Relaxed surfaces of Y2TiN (Immm)

Miller indices refer to the conventional cell with roughly a = 3.6 Å, b = 4.1 Å, c = 11.5 Å. A slab's termination, or an adsorbate's site, needn't be the most stable one. Unless it was free, the lattice is the bulk crystal's, which may come from another functional.

A (010) slab (12 N, 12 Ti and 24 Y atoms), relaxed in r2SCAN with the first 16 atoms held:
48
Lattice="7.1494 0 0 -3.5951 11.8616 0 0 0 25.3874" pbc="T T F"
Ti 0 0 11.685
Ti 3.575 0 11.685
Y -0.009 4.28 11.685
Y 3.566 4.28 11.685
N -1.798 5.931 11.685
N 1.777 5.931 11.685
Y -0.011 7.582 11.685
Y 3.563 7.582 11.685
N 0 0 13.702
N 3.575 0 13.702
Y 1.786 1.651 13.702
Y 5.361 1.651 13.702
Ti -1.798 5.931 13.702
Ti 1.777 5.931 13.702
Y -1.807 10.211 13.702
Y 1.768 10.211 13.702
N -1.798 5.931 7.625
N 1.777 5.931 7.625
Ti 0 0 7.758
Ti 3.575 0 7.758
Y -0.007 4.324 7.757
Y 3.568 4.324 7.757
Y -0.013 7.538 7.757
Y 3.561 7.538 7.757
N 0 0 9.665
N 3.575 0 9.665
Y 1.788 1.659 9.698
Y 5.363 1.659 9.698
Ti -1.798 5.931 9.69
Ti 1.777 5.931 9.69
Y -1.808 10.202 9.698
Y 1.766 10.202 9.698
Ti 0 0 15.697
Ti 3.575 0 15.697
Y -0.011 4.272 15.689
Y 3.564 4.272 15.689
N -1.798 5.931 15.723
N 1.777 5.931 15.723
Y -0.01 7.59 15.689
Y 3.565 7.59 15.689
Y 1.784 1.607 17.63
Y 5.359 1.607 17.63
Ti -1.798 5.931 17.629
Ti 1.777 5.931 17.629
Y -1.804 10.254 17.63
Y 1.77 10.254 17.63
N 0 0 17.762
N 3.575 0 17.762

A (134) slab (18 N, 18 Ti and 36 Y atoms), relaxed in r2SCAN with the first 28 atoms held:
72
Lattice="12.3081 0 0 5.0924 11.9987 0 0 0 25.2134" pbc="T T F"
Ti 1.984 0.515 10.612
Ti 4.53 6.514 10.612
Y 5.067 0.981 11.125
Y 7.613 6.981 11.125
N 8.115 4.6 11.192
N 10.661 10.6 11.192
Y 8.617 2.219 11.258
Y 11.163 8.219 11.258
Ti 11.7 2.686 11.771
Ti 14.246 8.686 11.771
Y 2.475 3.153 12.284
Y 5.021 9.152 12.284
N 2.976 0.772 12.35
Y 6.024 4.391 12.416
N 5.522 6.772 12.35
Y 8.57 10.39 12.416
Ti 9.107 4.858 12.929
Ti 11.653 10.857 12.929
Y 12.19 5.324 13.442
Y 14.736 11.324 13.442
N 12.692 2.944 13.509
N 15.238 8.943 13.509
Y 0.885 0.563 13.575
Y 3.432 6.562 13.575
Ti 3.968 1.03 14.088
Ti 6.515 7.029 14.088
Y 7.051 1.496 14.601
Y 9.597 7.496 14.601
Y 3.053 0.281 7.689
Y 6.426 1.9 7.731
Y 5.599 6.28 7.689
Y 8.972 7.899 7.731
N 5.885 4.032 7.962
N 8.431 10.032 7.962
Ti 9.621 2.156 8.405
Ti 12.167 8.155 8.405
Y 12.772 2.517 8.751
Y 15.318 8.516 8.751
N 1.087 0.21 8.897
N 3.634 6.21 8.897
Y 3.883 3.833 9.003
Y 6.43 9.832 9.003
Ti 7.134 4.328 9.453
Ti 9.68 10.327 9.453
Y 10.213 4.834 9.943
Y 12.759 10.834 9.943
N 10.708 2.416 10.026
N 13.254 8.415 10.026
Y 11.21 0.018 10.098
Y 13.756 6.018 10.098
N 10.092 5.104 14.676
N 12.638 11.104 14.676
Y 10.587 2.72 14.76
Y 13.133 8.719 14.76
Ti 1.359 3.16 15.263
Ti 3.905 9.159 15.263
Y 4.559 3.786 15.646
Y 7.106 9.786 15.646
N 4.973 1.352 15.824
N 7.519 7.351 15.824
Y 7.996 4.932 15.963
Y 10.542 10.931 15.963
Ti 11.027 5.484 16.353
Ti 13.573 11.483 16.353
N 2.56 3.554 16.733
N 5.106 9.553 16.733
Y 14.24 5.669 16.883
Y 16.787 11.668 16.883
Y 2.986 1.343 17.116
Y 5.532 7.342 17.116
Ti 6.175 1.639 17.343
Ti 8.721 7.638 17.343

A (217) slab (18 N, 18 Ti and 36 Y atoms), relaxed in r2SCAN with the first 26 atoms held:
72
Lattice="8.2526 0 0 0.7085 17.6382 0 0 0 25.8784" pbc="T T F"
Ti 4.939 2.376 11.176
Ti 5.293 11.195 11.176
Y 6.797 4.873 11.735
Y 7.151 13.692 11.735
Y 2.095 3.612 11.793
N 4.446 4.242 11.764
Y 2.45 12.431 11.793
N 4.8 13.061 11.764
Ti 3.953 6.108 12.351
Ti 4.307 14.927 12.351
N 3.46 7.974 12.939
Y 5.81 8.605 12.91
N 3.814 16.793 12.939
Y 6.164 17.424 12.91
Y 1.109 7.343 12.968
Y 1.463 16.163 12.968
Ti 2.612 1.021 13.527
Ti 2.966 9.84 13.527
Y 8.021 2.256 14.144
N 2.119 2.887 14.115
Y 4.47 3.517 14.085
Y 8.375 11.075 14.144
N 2.473 11.706 14.115
Y 4.824 12.336 14.085
Ti 1.626 4.753 14.702
Ti 1.98 13.572 14.702
Ti 0.311 0.149 7.941
Y 5.513 1.194 8.32
Y 5.963 9.972 8.325
Y 2.038 11.1 8.309
N 7.827 1.864 8.392
Y 1.827 2.646 8.41
N 8.14 10.748 8.485
Ti 7.223 3.697 8.916
Ti 7.538 12.511 8.971
Y 4.431 4.984 9.449
Y 0.816 6.216 9.366
Y 4.753 13.771 9.448
N 6.81 5.565 9.483
N 7.125 14.374 9.509
Y 1.172 14.958 9.488
Ti 6.654 16.262 9.937
Ti 6.274 7.404 10.036
N 5.433 0.508 10.562
Y 3.47 8.688 10.623
N 5.822 9.33 10.562
Y 3.77 17.499 10.572
Y 7.817 1.09 10.681
Y 8.2 9.87 10.669
Y 7 6.038 15.196
Y 7.326 14.897 15.209
N 1.132 6.621 15.317
Y 3.504 7.269 15.307
N 1.452 15.438 15.316
Y 3.803 16.079 15.255
Ti 0.999 17.363 15.842
Ti 0.619 8.505 15.941
N 8.008 1.564 16.395
Y 2.134 2.145 16.429
Y 6.101 9.81 16.391
N 8.402 10.393 16.369
Y 2.52 10.996 16.43
Y 5.749 0.913 16.512
Ti 7.988 12.257 16.906
Ti 7.595 3.432 16.961
N 7.386 14.019 17.393
Y 4.738 4.483 17.47
N 6.989 5.265 17.486
Y 1.051 5.936 17.558
Y 5.235 13.667 17.57
Y 1.311 14.795 17.554
Ti 6.252 6.98 17.935
